Relaxed structures from a DFT study of an adlayer of NH3 on Al-terminated RuAl(100)

They can include metastable forms and reference structures, such as a clean host or a free molecule. Learned potentials proposed many of the starting structures, and made any amorphous part.

A slab (Al48H3NRu36), relaxed in rev-vdW-DF2 with the first 48 atoms held:
88
Lattice="10.7907 0 0 -4.1503 9.9606 0 0 0 25" pbc="T T F"
Al 0 0 6
Al 4.15 0.83 6
Al 8.3 1.66 6
Al 1.66 2.49 6
Al 5.81 3.32 6
Al -0.83 4.15 6
Al 3.32 4.98 6
Al 7.471 5.81 6
Al 0.83 6.64 6
Al 4.98 7.471 6
Al -1.66 8.3 6
Al 2.49 9.131 6
Ru 2.075 0.415 7.496
Ru 6.225 1.245 7.496
Ru -0.415 2.075 7.496
Ru 3.735 2.905 7.496
Ru 7.886 3.735 7.496
Ru 1.245 4.565 7.496
Ru 5.395 5.395 7.496
Ru -1.245 6.225 7.496
Ru 2.905 7.056 7.496
Ru 7.055 7.886 7.496
Ru 0.415 8.716 7.496
Ru 4.565 9.546 7.496
Al 0 0 8.993
Al 4.15 0.83 8.993
Al 8.3 1.66 8.993
Al 1.66 2.49 8.993
Al 5.81 3.32 8.993
Al -0.83 4.15 8.993
Al 3.32 4.98 8.993
Al 7.471 5.81 8.993
Al 0.83 6.64 8.993
Al 4.98 7.471 8.993
Al -1.66 8.3 8.993
Al 2.49 9.131 8.993
Ru 2.075 0.415 10.489
Ru 6.225 1.245 10.489
Ru -0.415 2.075 10.489
Ru 3.735 2.905 10.489
Ru 7.886 3.735 10.489
Ru 1.245 4.565 10.489
Ru 5.395 5.395 10.489
Ru -1.245 6.225 10.489
Ru 2.905 7.056 10.489
Ru 7.055 7.886 10.489
Ru 0.415 8.716 10.489
Ru 4.565 9.546 10.489
Al 0.009 0.003 11.967
Al 4.15 0.83 11.986
Al 8.291 1.658 11.967
Al 1.665 2.487 11.971
Al 5.806 3.314 11.97
Al -0.828 4.149 11.961
Al 3.321 4.971 11.967
Al 7.471 5.81 11.961
Al 0.829 6.65 11.967
Al 4.978 7.472 11.961
Al -1.655 8.307 11.97
Al 2.486 9.134 11.971
Ru -0.423 2.075 13.522
Ru 7.89 3.738 13.519
Ru 1.242 4.573 13.522
Ru 5.396 5.401 13.519
Ru -1.245 6.22 13.52
Ru 2.908 7.048 13.522
Ru 7.051 7.883 13.52
Ru 4.573 9.546 13.522
Ru 2.086 0.418 13.556
Ru 6.215 1.242 13.554
Ru 3.737 2.895 13.555
Ru 0.414 8.727 13.555
Al 0.008 0.001 14.788
Al 8.292 1.659 14.789
Al 1.644 2.5 14.781
Al 5.819 3.334 14.78
Al -0.829 4.149 14.789
Al 3.323 4.972 14.788
Al 7.47 5.81 14.786
Al 0.828 6.649 14.788
Al 4.979 7.471 14.789
Al -1.669 8.287 14.78
Al 2.506 9.12 14.781
Al 4.148 0.829 14.913
N 4.197 0.858 17.002
H 5.168 0.962 17.317
H 3.658 1.65 17.368
H -0.331 9.955 17.406

A slab (Al48H12N4Ru36), relaxed in rev-vdW-DF2 with the first 48 atoms held:
100
Lattice="10.7907 0 0 -4.1503 9.9606 0 0 0 25" pbc="T T F"
Al 0 0 6
Al 4.15 0.83 6
Al 8.3 1.66 6
Al 1.66 2.49 6
Al 5.81 3.32 6
Al -0.83 4.15 6
Al 3.32 4.98 6
Al 7.471 5.81 6
Al 0.83 6.64 6
Al 4.98 7.471 6
Al -1.66 8.3 6
Al 2.49 9.131 6
Ru 2.075 0.415 7.496
Ru 6.225 1.245 7.496
Ru -0.415 2.075 7.496
Ru 3.735 2.905 7.496
Ru 7.886 3.735 7.496
Ru 1.245 4.565 7.496
Ru 5.395 5.395 7.496
Ru -1.245 6.225 7.496
Ru 2.905 7.056 7.496
Ru 7.055 7.886 7.496
Ru 0.415 8.716 7.496
Ru 4.565 9.546 7.496
Al 0 0 8.993
Al 4.15 0.83 8.993
Al 8.3 1.66 8.993
Al 1.66 2.49 8.993
Al 5.81 3.32 8.993
Al -0.83 4.15 8.993
Al 3.32 4.98 8.993
Al 7.471 5.81 8.993
Al 0.83 6.64 8.993
Al 4.98 7.471 8.993
Al -1.66 8.3 8.993
Al 2.49 9.131 8.993
Ru 2.075 0.415 10.489
Ru 6.225 1.245 10.489
Ru -0.415 2.075 10.489
Ru 3.735 2.905 10.489
Ru 7.886 3.735 10.489
Ru 1.245 4.565 10.489
Ru 5.395 5.395 10.489
Ru -1.245 6.225 10.489
Ru 2.905 7.056 10.489
Ru 7.055 7.886 10.489
Ru 0.415 8.716 10.489
Ru 4.565 9.546 10.489
Al 4.163 0.822 11.981
Al 8.288 1.668 11.981
Al 1.651 2.496 11.967
Al 5.814 3.318 11.976
Al -0.834 4.153 11.976
Al 3.329 4.975 11.967
Al 7.483 5.802 11.981
Al 0.817 6.649 11.981
Al 4.972 7.476 11.967
Al -1.656 8.298 11.976
Al 2.486 9.133 11.976
Al -4.142 9.955 11.967
Ru 2.091 0.432 13.517
Ru -0.431 2.058 13.517
Ru 3.726 2.884 13.517
Ru 1.254 4.587 13.517
Ru 5.412 5.412 13.517
Ru 2.889 7.039 13.517
Ru 7.046 7.864 13.517
Ru 4.574 9.567 13.517
Ru 6.225 1.245 13.552
Ru 7.886 3.735 13.552
Ru -1.245 6.225 13.552
Ru 0.415 8.716 13.552
Al 1.626 2.513 14.787
Al 5.796 3.329 14.782
Al -0.816 4.141 14.782
Al 3.354 4.958 14.787
Al 4.947 7.493 14.787
Al -1.674 8.31 14.782
Al 2.504 9.121 14.782
Al -4.117 9.938 14.787
Al 4.165 0.82 14.905
Al 8.286 1.67 14.905
Al 7.485 5.801 14.905
Al 0.816 6.65 14.905
N 4.032 0.909 16.986
N 8.419 1.581 16.986
N 7.352 5.889 16.986
N 0.949 6.562 16.986
H 3.137 0.502 17.293
H 8.388 0.599 17.293
H 4.055 1.892 17.292
H 9.317 1.981 17.292
H 6.456 5.484 17.293
H 0.92 5.58 17.293
H 7.377 6.872 17.292
H 1.847 6.963 17.292
H 4.794 0.406 17.459
H 7.661 2.091 17.458
H 8.114 5.384 17.458
H 0.19 7.071 17.459

A slab (Al48H12N4Ru36), relaxed in rev-vdW-DF2 with the first 48 atoms held:
100
Lattice="10.7907 0 0 -4.1503 9.9606 0 0 0 25" pbc="T T F"
Al 0 0 6
Al 4.15 0.83 6
Al 8.3 1.66 6
Al 1.66 2.49 6
Al 5.81 3.32 6
Al -0.83 4.15 6
Al 3.32 4.98 6
Al 7.471 5.81 6
Al 0.83 6.64 6
Al 4.98 7.471 6
Al -1.66 8.3 6
Al 2.49 9.131 6
Ru 2.075 0.415 7.496
Ru 6.225 1.245 7.496
Ru -0.415 2.075 7.496
Ru 3.735 2.905 7.496
Ru 7.886 3.735 7.496
Ru 1.245 4.565 7.496
Ru 5.395 5.395 7.496
Ru -1.245 6.225 7.496
Ru 2.905 7.056 7.496
Ru 7.055 7.886 7.496
Ru 0.415 8.716 7.496
Ru 4.565 9.546 7.496
Al 0 0 8.993
Al 4.15 0.83 8.993
Al 8.3 1.66 8.993
Al 1.66 2.49 8.993
Al 5.81 3.32 8.993
Al -0.83 4.15 8.993
Al 3.32 4.98 8.993
Al 7.471 5.81 8.993
Al 0.83 6.64 8.993
Al 4.98 7.471 8.993
Al -1.66 8.3 8.993
Al 2.49 9.131 8.993
Ru 2.075 0.415 10.489
Ru 6.225 1.245 10.489
Ru -0.415 2.075 10.489
Ru 3.735 2.905 10.489
Ru 7.886 3.735 10.489
Ru 1.245 4.565 10.489
Ru 5.395 5.395 10.489
Ru -1.245 6.225 10.489
Ru 2.905 7.056 10.489
Ru 7.055 7.886 10.489
Ru 0.415 8.716 10.489
Ru 4.565 9.546 10.489
Al 4.162 0.847 11.982
Al 8.285 1.671 11.983
Al 1.661 2.495 11.972
Al 5.81 3.32 11.994
Al -0.831 4.145 11.972
Al 3.336 4.97 11.983
Al 7.459 5.793 11.982
Al 0.824 6.645 11.966
Al 4.976 7.468 11.972
Al -1.66 8.3 11.961
Al 2.494 9.133 11.972
Al -4.144 9.957 11.966
Ru 2.094 0.419 13.509
Ru -0.432 2.059 13.517
Ru 1.262 4.581 13.516
Ru -1.264 6.221 13.509
Ru 2.897 7.034 13.516
Ru 7.059 7.866 13.509
Ru 0.412 8.736 13.509
Ru 4.573 9.568 13.516
Ru 6.228 1.235 13.561
Ru 3.724 2.904 13.561
Ru 7.896 3.737 13.561
Ru 5.393 5.406 13.561
Al 1.626 2.487 14.783
Al 5.81 3.32 14.81
Al -0.796 4.153 14.783
Al 0.795 6.663 14.784
Al 4.97 7.503 14.783
Al -1.66 8.3 14.768
Al 2.501 9.098 14.783
Al -4.116 9.937 14.784
Al 4.158 0.842 14.907
Al 8.287 1.669 14.912
Al 3.334 4.971 14.912
Al 7.463 5.799 14.908
N 4.081 0.726 16.987
N 8.421 1.581 16.99
N 3.201 5.058 16.989
N 7.541 5.917 16.988
H 8.383 0.601 17.302
H 3.104 0.771 17.307
H 9.32 1.976 17.298
H 2.315 4.639 17.302
H -2.271 5.895 17.304
H 3.211 6.04 17.299
H 7.126 6.803 17.305
H 0.326 9.791 17.304
H 4.606 1.491 17.437
H 7.036 5.142 17.441
H 7.662 2.1 17.454
H 3.976 4.563 17.452

A slab (Al48H12N4Ru36), relaxed in rev-vdW-DF2 with the first 48 atoms held:
100
Lattice="10.7907 0 0 -4.1503 9.9606 0 0 0 25" pbc="T T F"
Al 0 0 6
Al 4.15 0.83 6
Al 8.3 1.66 6
Al 1.66 2.49 6
Al 5.81 3.32 6
Al -0.83 4.15 6
Al 3.32 4.98 6
Al 7.471 5.81 6
Al 0.83 6.64 6
Al 4.98 7.471 6
Al -1.66 8.3 6
Al 2.49 9.131 6
Ru 2.075 0.415 7.496
Ru 6.225 1.245 7.496
Ru -0.415 2.075 7.496
Ru 3.735 2.905 7.496
Ru 7.886 3.735 7.496
Ru 1.245 4.565 7.496
Ru 5.395 5.395 7.496
Ru -1.245 6.225 7.496
Ru 2.905 7.056 7.496
Ru 7.055 7.886 7.496
Ru 0.415 8.716 7.496
Ru 4.565 9.546 7.496
Al 0 0 8.993
Al 4.15 0.83 8.993
Al 8.3 1.66 8.993
Al 1.66 2.49 8.993
Al 5.81 3.32 8.993
Al -0.83 4.15 8.993
Al 3.32 4.98 8.993
Al 7.471 5.81 8.993
Al 0.83 6.64 8.993
Al 4.98 7.471 8.993
Al -1.66 8.3 8.993
Al 2.49 9.131 8.993
Ru 2.075 0.415 10.489
Ru 6.225 1.245 10.489
Ru -0.415 2.075 10.489
Ru 3.735 2.905 10.489
Ru 7.886 3.735 10.489
Ru 1.245 4.565 10.489
Ru 5.395 5.395 10.489
Ru -1.245 6.225 10.489
Ru 2.905 7.056 10.489
Ru 7.055 7.886 10.489
Ru 0.415 8.716 10.489
Ru 4.565 9.546 10.489
Al 4.161 0.847 11.982
Al 8.285 1.671 11.982
Al 1.661 2.495 11.972
Al 5.81 3.32 11.994
Al -0.831 4.146 11.972
Al 3.336 4.97 11.982
Al 7.459 5.794 11.982
Al 0.824 6.645 11.966
Al 4.976 7.468 11.972
Al -1.66 8.301 11.961
Al 2.494 9.133 11.972
Al -4.144 9.957 11.966
Ru 2.094 0.42 13.509
Ru -0.433 2.06 13.516
Ru 1.262 4.581 13.516
Ru -1.264 6.221 13.509
Ru 2.898 7.033 13.516
Ru 7.059 7.866 13.509
Ru 0.412 8.735 13.509
Ru 4.573 9.568 13.516
Ru 6.228 1.234 13.56
Ru 3.724 2.904 13.56
Ru 7.896 3.737 13.56
Ru 5.393 5.406 13.56
Al 1.626 2.487 14.782
Al 5.81 3.32 14.81
Al -0.796 4.153 14.782
Al 0.796 6.663 14.784
Al 4.97 7.503 14.782
Al -1.66 8.3 14.768
Al 2.501 9.098 14.782
Al -4.116 9.938 14.784
Al 4.158 0.841 14.907
Al 8.287 1.669 14.911
Al 3.333 4.971 14.911
Al 7.463 5.799 14.907
N 4.079 0.724 16.987
N 8.419 1.582 16.989
N 3.202 5.058 16.989
N 7.54 5.915 16.986
H 8.395 0.601 17.299
H 3.1 0.757 17.304
H 9.312 1.989 17.3
H 2.309 4.652 17.3
H -2.272 5.897 17.303
H 3.228 6.039 17.3
H 7.122 6.8 17.305
H 0.333 9.793 17.304
H 4.593 1.494 17.439
H 7.037 5.137 17.438
H 7.651 2.089 17.452
H 3.97 4.55 17.451

A slab (Al48H12N4Ru36), relaxed in rev-vdW-DF2 with the first 48 atoms held:
100
Lattice="10.7907 0 0 -4.1503 9.9606 0 0 0 25" pbc="T T F"
Al 0 0 6
Al 4.15 0.83 6
Al 8.3 1.66 6
Al 1.66 2.49 6
Al 5.81 3.32 6
Al -0.83 4.15 6
Al 3.32 4.98 6
Al 7.471 5.81 6
Al 0.83 6.64 6
Al 4.98 7.471 6
Al -1.66 8.3 6
Al 2.49 9.131 6
Ru 2.075 0.415 7.496
Ru 6.225 1.245 7.496
Ru -0.415 2.075 7.496
Ru 3.735 2.905 7.496
Ru 7.886 3.735 7.496
Ru 1.245 4.565 7.496
Ru 5.395 5.395 7.496
Ru -1.245 6.225 7.496
Ru 2.905 7.056 7.496
Ru 7.055 7.886 7.496
Ru 0.415 8.716 7.496
Ru 4.565 9.546 7.496
Al 0 0 8.993
Al 4.15 0.83 8.993
Al 8.3 1.66 8.993
Al 1.66 2.49 8.993
Al 5.81 3.32 8.993
Al -0.83 4.15 8.993
Al 3.32 4.98 8.993
Al 7.471 5.81 8.993
Al 0.83 6.64 8.993
Al 4.98 7.471 8.993
Al -1.66 8.3 8.993
Al 2.49 9.131 8.993
Ru 2.075 0.415 10.489
Ru 6.225 1.245 10.489
Ru -0.415 2.075 10.489
Ru 3.735 2.905 10.489
Ru 7.886 3.735 10.489
Ru 1.245 4.565 10.489
Ru 5.395 5.395 10.489
Ru -1.245 6.225 10.489
Ru 2.905 7.056 10.489
Ru 7.055 7.886 10.489
Ru 0.415 8.716 10.489
Ru 4.565 9.546 10.489
Al 4.161 0.847 11.982
Al 8.285 1.671 11.982
Al 1.661 2.495 11.972
Al 5.81 3.32 11.994
Al -0.831 4.146 11.972
Al 3.336 4.97 11.982
Al 7.459 5.794 11.982
Al 0.824 6.645 11.966
Al 4.976 7.468 11.972
Al -1.66 8.3 11.961
Al 2.494 9.133 11.972
Al -4.144 9.956 11.966
Ru 2.094 0.42 13.509
Ru -0.433 2.06 13.516
Ru 1.263 4.581 13.516
Ru -1.264 6.221 13.509
Ru 2.898 7.033 13.516
Ru 7.059 7.866 13.51
Ru 0.412 8.735 13.509
Ru 4.573 9.568 13.516
Ru 6.228 1.234 13.56
Ru 3.724 2.904 13.56
Ru 7.897 3.737 13.56
Ru 5.393 5.406 13.56
Al 1.626 2.487 14.782
Al 5.81 3.32 14.81
Al -0.796 4.153 14.782
Al 0.796 6.663 14.784
Al 4.97 7.503 14.782
Al -1.66 8.3 14.768
Al 2.501 9.098 14.782
Al -4.116 9.938 14.784
Al 4.158 0.841 14.907
Al 8.287 1.669 14.911
Al 3.333 4.972 14.911
Al 7.463 5.799 14.907
N 4.081 0.725 16.987
N 8.418 1.583 16.989
N 3.204 5.058 16.989
N 7.54 5.915 16.987
H 8.389 0.603 17.301
H 3.103 0.764 17.306
H 9.312 1.987 17.3
H 2.309 4.657 17.3
H -2.273 5.881 17.305
H 3.236 6.038 17.3
H 7.135 6.807 17.304
H 0.33 9.791 17.303
H 4.6 1.492 17.437
H 7.652 2.095 17.45
H 3.969 4.544 17.449
H 7.025 5.146 17.437

A slab (Al48H18N6Ru36), relaxed in rev-vdW-DF2 with the first 48 atoms held:
108
Lattice="10.7907 0 0 -4.1503 9.9606 0 0 0 25" pbc="T T F"
Al 0 0 6
Al 4.15 0.83 6
Al 8.3 1.66 6
Al 1.66 2.49 6
Al 5.81 3.32 6
Al -0.83 4.15 6
Al 3.32 4.98 6
Al 7.471 5.81 6
Al 0.83 6.64 6
Al 4.98 7.471 6
Al -1.66 8.3 6
Al 2.49 9.131 6
Ru 2.075 0.415 7.496
Ru 6.225 1.245 7.496
Ru -0.415 2.075 7.496
Ru 3.735 2.905 7.496
Ru 7.886 3.735 7.496
Ru 1.245 4.565 7.496
Ru 5.395 5.395 7.496
Ru -1.245 6.225 7.496
Ru 2.905 7.056 7.496
Ru 7.055 7.886 7.496
Ru 0.415 8.716 7.496
Ru 4.565 9.546 7.496
Al 0 0 8.993
Al 4.15 0.83 8.993
Al 8.3 1.66 8.993
Al 1.66 2.49 8.993
Al 5.81 3.32 8.993
Al -0.83 4.15 8.993
Al 3.32 4.98 8.993
Al 7.471 5.81 8.993
Al 0.83 6.64 8.993
Al 4.98 7.471 8.993
Al -1.66 8.3 8.993
Al 2.49 9.131 8.993
Ru 2.075 0.415 10.489
Ru 6.225 1.245 10.489
Ru -0.415 2.075 10.489
Ru 3.735 2.905 10.489
Ru 7.886 3.735 10.489
Ru 1.245 4.565 10.489
Ru 5.395 5.395 10.489
Ru -1.245 6.225 10.489
Ru 2.905 7.056 10.489
Ru 7.055 7.886 10.489
Ru 0.415 8.716 10.489
Ru 4.565 9.546 10.489
Al 10.782 0.005 11.977
Al 4.15 0.83 11.98
Al 8.309 1.655 11.977
Al 1.672 2.482 11.978
Al 5.81 3.32 11.983
Al -0.842 4.158 11.979
Al 3.312 4.986 11.976
Al 7.471 5.81 11.979
Al 0.838 6.634 11.976
Al 4.993 7.462 11.979
Al -1.66 8.3 11.983
Al 2.479 9.138 11.978
Ru 2.066 0.406 13.528
Ru 6.234 1.254 13.528
Ru -0.394 2.106 13.524
Ru 3.74 2.917 13.528
Ru 7.88 3.724 13.531
Ru 1.225 4.534 13.523
Ru 5.387 5.386 13.531
Ru -1.236 6.234 13.531
Ru 2.925 7.087 13.523
Ru 7.061 7.897 13.532
Ru 0.411 8.704 13.528
Ru 4.544 9.515 13.524
Al 10.756 0.023 14.786
Al 4.15 0.83 14.784
Al 8.335 1.637 14.786
Al 3.286 5.003 14.786
Al 7.471 5.81 14.775
Al 0.865 6.618 14.786
Al 1.688 2.471 14.899
Al 5.809 3.318 14.908
Al -0.856 4.167 14.896
Al 5.006 7.453 14.896
Al -1.659 8.303 14.908
Al 2.462 9.149 14.899
N 1.775 2.415 16.998
N 5.772 3.267 17
N -0.933 4.22 16.997
N 5.085 7.4 16.997
N -1.623 8.355 17
N 2.376 9.205 16.998
H 2.611 1.858 17.246
H 1.541 9.762 17.247
H 5.236 2.441 17.315
H -1.764 4.774 17.258
H 5.915 6.845 17.257
H -1.077 9.175 17.314
H 0.961 1.948 17.427
H 6.718 3.199 17.402
H -1.045 3.285 17.418
H 1.893 3.346 17.425
H 5.319 4.103 17.397
H -0.112 4.683 17.417
H 4.264 6.937 17.418
H -1.183 7.514 17.4
H 2.258 8.274 17.425
H 5.198 8.335 17.419
H -2.569 8.437 17.4
H 3.191 9.672 17.426

A slab (Al48H18N6Ru36), relaxed in rev-vdW-DF2 with the first 48 atoms held:
108
Lattice="10.7907 0 0 -4.1503 9.9606 0 0 0 25" pbc="T T F"
Al 0 0 6
Al 4.15 0.83 6
Al 8.3 1.66 6
Al 1.66 2.49 6
Al 5.81 3.32 6
Al -0.83 4.15 6
Al 3.32 4.98 6
Al 7.471 5.81 6
Al 0.83 6.64 6
Al 4.98 7.471 6
Al -1.66 8.3 6
Al 2.49 9.131 6
Ru 2.075 0.415 7.496
Ru 6.225 1.245 7.496
Ru -0.415 2.075 7.496
Ru 3.735 2.905 7.496
Ru 7.886 3.735 7.496
Ru 1.245 4.565 7.496
Ru 5.395 5.395 7.496
Ru -1.245 6.225 7.496
Ru 2.905 7.056 7.496
Ru 7.055 7.886 7.496
Ru 0.415 8.716 7.496
Ru 4.565 9.546 7.496
Al 0 0 8.993
Al 4.15 0.83 8.993
Al 8.3 1.66 8.993
Al 1.66 2.49 8.993
Al 5.81 3.32 8.993
Al -0.83 4.15 8.993
Al 3.32 4.98 8.993
Al 7.471 5.81 8.993
Al 0.83 6.64 8.993
Al 4.98 7.471 8.993
Al -1.66 8.3 8.993
Al 2.49 9.131 8.993
Ru 2.075 0.415 10.489
Ru 6.225 1.245 10.489
Ru -0.415 2.075 10.489
Ru 3.735 2.905 10.489
Ru 7.886 3.735 10.489
Ru 1.245 4.565 10.489
Ru 5.395 5.395 10.489
Ru -1.245 6.225 10.489
Ru 2.905 7.056 10.489
Ru 7.055 7.886 10.489
Ru 0.415 8.716 10.489
Ru 4.565 9.546 10.489
Al 4.149 0.829 11.98
Al 8.302 1.662 11.98
Al 1.668 2.502 11.977
Al 5.803 3.309 11.977
Al -0.831 4.149 11.98
Al 3.321 4.982 11.98
Al 7.478 5.822 11.977
Al 0.822 6.629 11.977
Al 4.979 7.469 11.98
Al -1.659 8.302 11.98
Al 2.498 9.142 11.977
Al 6.633 9.949 11.978
Ru 2.046 0.434 13.517
Ru 6.225 1.245 13.539
Ru -0.386 2.056 13.517
Ru 3.735 2.905 13.538
Ru 7.857 3.754 13.517
Ru 1.245 4.565 13.538
Ru 5.424 5.376 13.517
Ru -1.245 6.225 13.538
Ru 2.876 7.075 13.517
Ru 7.055 7.885 13.539
Ru 0.443 8.697 13.517
Ru 4.565 9.546 13.538
Al 4.127 0.795 14.786
Al 8.324 1.695 14.786
Al -0.853 4.115 14.786
Al 3.343 5.015 14.785
Al 4.957 7.436 14.786
Al -1.637 8.335 14.786
Al 1.674 2.511 14.901
Al 5.797 3.3 14.9
Al 7.484 5.831 14.901
Al 0.816 6.62 14.9
Al 2.504 9.151 14.901
Al 6.626 9.94 14.9
N 1.733 2.597 17
N 5.739 3.215 16.999
N 7.541 5.916 17
N 0.76 6.533 16.999
N 2.559 9.236 17
N 6.569 9.854 17
H 7.262 0.106 17.26
H 5.185 2.385 17.259
H 2.283 3.43 17.259
H 0.208 5.702 17.259
H -2.695 6.745 17.259
H 6.017 9.022 17.259
H 10.252 0.712 17.422
H 2.204 1.779 17.42
H 0.798 2.706 17.424
H 6.674 3.101 17.422
H 5.274 4.035 17.421
H 8.006 5.095 17.422
H 6.606 6.031 17.423
H 1.696 6.419 17.42
H 0.295 7.352 17.422
H 3.025 8.417 17.423
H 1.623 9.35 17.421
H -3.286 9.741 17.422

A slab (Al48H18N6Ru36), relaxed in rev-vdW-DF2 with the first 48 atoms held:
108
Lattice="10.7907 0 0 -4.1503 9.9606 0 0 0 25" pbc="T T F"
Al 0 0 6
Al 4.15 0.83 6
Al 8.3 1.66 6
Al 1.66 2.49 6
Al 5.81 3.32 6
Al -0.83 4.15 6
Al 3.32 4.98 6
Al 7.471 5.81 6
Al 0.83 6.64 6
Al 4.98 7.471 6
Al -1.66 8.3 6
Al 2.49 9.131 6
Ru 2.075 0.415 7.496
Ru 6.225 1.245 7.496
Ru -0.415 2.075 7.496
Ru 3.735 2.905 7.496
Ru 7.886 3.735 7.496
Ru 1.245 4.565 7.496
Ru 5.395 5.395 7.496
Ru -1.245 6.225 7.496
Ru 2.905 7.056 7.496
Ru 7.055 7.886 7.496
Ru 0.415 8.716 7.496
Ru 4.565 9.546 7.496
Al 0 0 8.993
Al 4.15 0.83 8.993
Al 8.3 1.66 8.993
Al 1.66 2.49 8.993
Al 5.81 3.32 8.993
Al -0.83 4.15 8.993
Al 3.32 4.98 8.993
Al 7.471 5.81 8.993
Al 0.83 6.64 8.993
Al 4.98 7.471 8.993
Al -1.66 8.3 8.993
Al 2.49 9.131 8.993
Ru 2.075 0.415 10.489
Ru 6.225 1.245 10.489
Ru -0.415 2.075 10.489
Ru 3.735 2.905 10.489
Ru 7.886 3.735 10.489
Ru 1.245 4.565 10.489
Ru 5.395 5.395 10.489
Ru -1.245 6.225 10.489
Ru 2.905 7.056 10.489
Ru 7.055 7.886 10.489
Ru 0.415 8.716 10.489
Ru 4.565 9.546 10.489
Al -0.001 0.016 11.965
Al 4.146 0.84 11.988
Al 8.304 1.667 11.969
Al 1.677 2.491 11.991
Al 5.807 3.309 11.986
Al -0.826 4.161 11.986
Al 3.303 4.979 11.991
Al 7.467 5.803 11.969
Al 0.835 6.631 11.988
Al 4.982 7.455 11.965
Al -1.642 8.305 11.976
Al 2.472 9.126 11.976
Ru 2.062 0.404 13.539
Ru 6.238 1.238 13.53
Ru -0.397 2.103 13.518
Ru 7.886 3.735 13.524
Ru 5.378 5.368 13.518
Ru -1.258 6.233 13.53
Ru 2.918 7.066 13.539
Ru 7.078 7.902 13.48
Ru 0.415 8.716 13.537
Ru 4.543 9.529 13.48
Ru 3.739 2.93 13.568
Ru 1.241 4.541 13.568
Al 10.742 0.005 14.774
Al 4.15 0.842 14.792
Al 8.336 1.648 14.772
Al 7.435 5.823 14.772
Al 0.831 6.628 14.792
Al 5.029 7.466 14.774
Al 1.677 2.468 14.908
Al 5.829 3.299 14.9
Al -0.849 4.171 14.9
Al 3.304 5.002 14.908
Al -1.647 8.303 14.905
Al 2.477 9.129 14.905
N 1.619 2.259 17.017
N 5.984 3.244 17.002
N -1.003 4.226 17.001
N 3.365 5.216 17.017
N -1.712 8.268 16.991
N 2.542 9.165 16.991
H 6.846 2.723 17.224
H -1.867 4.743 17.225
H 4.14 5.86 17.247
H 0.844 1.617 17.252
H 2.498 1.802 17.318
H 2.486 5.671 17.319
H -2.673 8.084 17.317
H 3.502 9.351 17.317
H -1.089 3.291 17.431
H 6.073 4.178 17.432
H -1.099 7.529 17.364
H 2.227 8.274 17.4
H -1.397 9.161 17.399
H 1.928 9.905 17.363
H 5.203 2.737 17.454
H -0.224 4.734 17.453
H 1.505 3.106 17.593
H 3.485 4.371 17.596

A slab (Al48H24N8Ru36), relaxed in rev-vdW-DF2 with the first 48 atoms held:
116
Lattice="10.7907 0 0 -4.1503 9.9606 0 0 0 25" pbc="T T F"
Al 0 0 6
Al 4.15 0.83 6
Al 8.3 1.66 6
Al 1.66 2.49 6
Al 5.81 3.32 6
Al -0.83 4.15 6
Al 3.32 4.98 6
Al 7.471 5.81 6
Al 0.83 6.64 6
Al 4.98 7.471 6
Al -1.66 8.3 6
Al 2.49 9.131 6
Ru 2.075 0.415 7.496
Ru 6.225 1.245 7.496
Ru -0.415 2.075 7.496
Ru 3.735 2.905 7.496
Ru 7.886 3.735 7.496
Ru 1.245 4.565 7.496
Ru 5.395 5.395 7.496
Ru -1.245 6.225 7.496
Ru 2.905 7.056 7.496
Ru 7.055 7.886 7.496
Ru 0.415 8.716 7.496
Ru 4.565 9.546 7.496
Al 0 0 8.993
Al 4.15 0.83 8.993
Al 8.3 1.66 8.993
Al 1.66 2.49 8.993
Al 5.81 3.32 8.993
Al -0.83 4.15 8.993
Al 3.32 4.98 8.993
Al 7.471 5.81 8.993
Al 0.83 6.64 8.993
Al 4.98 7.471 8.993
Al -1.66 8.3 8.993
Al 2.49 9.131 8.993
Ru 2.075 0.415 10.489
Ru 6.225 1.245 10.489
Ru -0.415 2.075 10.489
Ru 3.735 2.905 10.489
Ru 7.886 3.735 10.489
Ru 1.245 4.565 10.489
Ru 5.395 5.395 10.489
Ru -1.245 6.225 10.489
Ru 2.905 7.056 10.489
Ru 7.055 7.886 10.489
Ru 0.415 8.716 10.489
Ru 4.565 9.546 10.489
Al 4.149 0.829 11.993
Al 8.297 1.663 11.983
Al 1.65 2.496 11.987
Al 5.799 3.304 11.974
Al -0.813 4.14 11.979
Al 3.324 4.978 11.983
Al 7.471 5.812 11.966
Al 0.825 6.642 11.984
Al 4.965 7.481 11.98
Al -1.649 8.318 11.978
Al 2.499 9.124 11.987
Al -4.147 9.957 11.984
Ru 2.069 0.439 13.545
Ru 6.231 1.221 13.542
Ru -0.42 2.044 13.543
Ru 3.711 2.902 13.541
Ru 7.88 3.748 13.5
Ru 1.271 4.579 13.543
Ru 5.409 5.396 13.501
Ru -1.257 6.228 13.503
Ru 2.878 7.038 13.54
Ru 7.062 7.875 13.505
Ru 0.44 8.719 13.546
Ru 4.568 9.574 13.541
Al 5.8 3.305 14.761
Al -0.823 4.145 14.764
Al 4.968 7.477 14.77
Al -1.645 8.323 14.78
Al 4.151 0.832 14.889
Al 8.29 1.692 14.89
Al 1.635 2.508 14.886
Al 3.355 4.983 14.892
Al 7.473 5.812 14.893
Al 0.796 6.631 14.893
Al 2.518 9.113 14.888
Al 6.645 9.923 14.894
N 4.189 0.886 16.993
N 8.241 2.058 17.015
N 1.44 2.564 17.012
N 3.707 5.078 17.018
N 7.459 5.924 16.998
N 0.496 6.513 17.01
N 2.661 8.957 17.016
N 6.652 9.598 17.012
H 8.84 2.902 17.113
H -0.022 5.625 17.146
H 4.216 5.981 17.125
H 3.388 8.225 17.144
H 6.003 8.799 17.149
H 0.477 2.925 17.15
H 5.153 0.842 17.349
H 7.282 2.346 17.279
H 4.377 4.332 17.275
H 6.547 6.287 17.323
H -2.612 6.59 17.321
H -0.145 7.276 17.298
H -3.197 9.266 17.294
H 3.648 0.111 17.421
H 3.821 1.778 17.351
H 1.509 1.661 17.502
H 2.061 3.215 17.51
H 7.631 5.028 17.474
H 1.816 8.649 17.517
H 3.008 9.787 17.515
H 10.518 0.368 17.683
H 8.569 1.384 17.727
H 2.959 5.081 17.731
H 1.285 6.501 17.675
